Relaxed surfaces of Hf5O9S (P21/c)

Miller indices refer to the conventional cell with roughly a = 26.4 Å, b = 5.2 Å, c = 5.1 Å, beta = 90.2°. A slab's termination, or an adsorbate's site, needn't be the most stable one. Unless it was free, the lattice is the bulk crystal's, which may come from another functional.

A (100) slab (20 Hf, 36 O and 4 S atoms), relaxed in r2SCAN:
60
Lattice="5.0597 0 0 0 5.1991 0 0 0 39.8205" pbc="T T F"
S 3.685 0.167 7.397
S 1.155 2.432 7.397
Hf 1.253 0.12 8.645
Hf 3.783 2.48 8.645
O 2.533 3.788 9.72
O 0.003 4.011 9.72
O 2.439 1.248 9.996
O 4.969 1.352 9.996
Hf 1.211 2.759 11.026
Hf 3.741 5.039 11.026
O 4.424 3.27 11.998
O 1.895 4.528 11.998
O 4.452 0.676 12.747
O 1.922 1.924 12.747
Hf 1.245 0.175 13.725
Hf 3.774 2.425 13.725
O 0.013 3.846 14.664
O 2.543 3.953 14.664
O 2.517 1.24 15.112
O 5.046 1.36 15.112
Hf 1.288 2.779 16.05
Hf 3.818 5.02 16.05
O 3.171 3.253 17.001
O 0.641 4.546 17.001
O 3.171 0.653 17.799
O 0.641 1.946 17.799
Hf 1.288 0.18 18.749
Hf 3.818 2.42 18.749
O 2.518 3.841 19.683
O 5.048 3.957 19.683
O 0.012 1.242 20.138
O 2.542 1.358 20.138
Hf 1.242 2.779 21.071
Hf 3.772 5.019 21.071
O 4.419 3.253 22.022
O 1.889 4.546 22.022
O 4.418 0.653 22.82
O 1.888 1.947 22.82
Hf 1.242 0.179 23.77
Hf 3.772 2.42 23.77
O 0.013 3.839 24.709
O 2.543 3.959 24.709
O 2.517 1.246 25.156
O 5.047 1.353 25.156
Hf 1.285 2.774 26.096
Hf 3.815 5.025 26.096
O 3.137 3.275 27.074
O 0.608 4.523 27.074
O 3.165 0.671 27.822
O 0.635 1.929 27.822
Hf 1.319 0.16 28.795
Hf 3.849 2.44 28.795
O 0.091 3.847 29.825
O 2.621 3.952 29.825
O 5.057 1.188 30.101
O 2.527 1.411 30.101
Hf 1.276 2.72 31.175
Hf 3.806 5.079 31.175
S 3.905 2.767 32.424
S 1.375 5.032 32.424
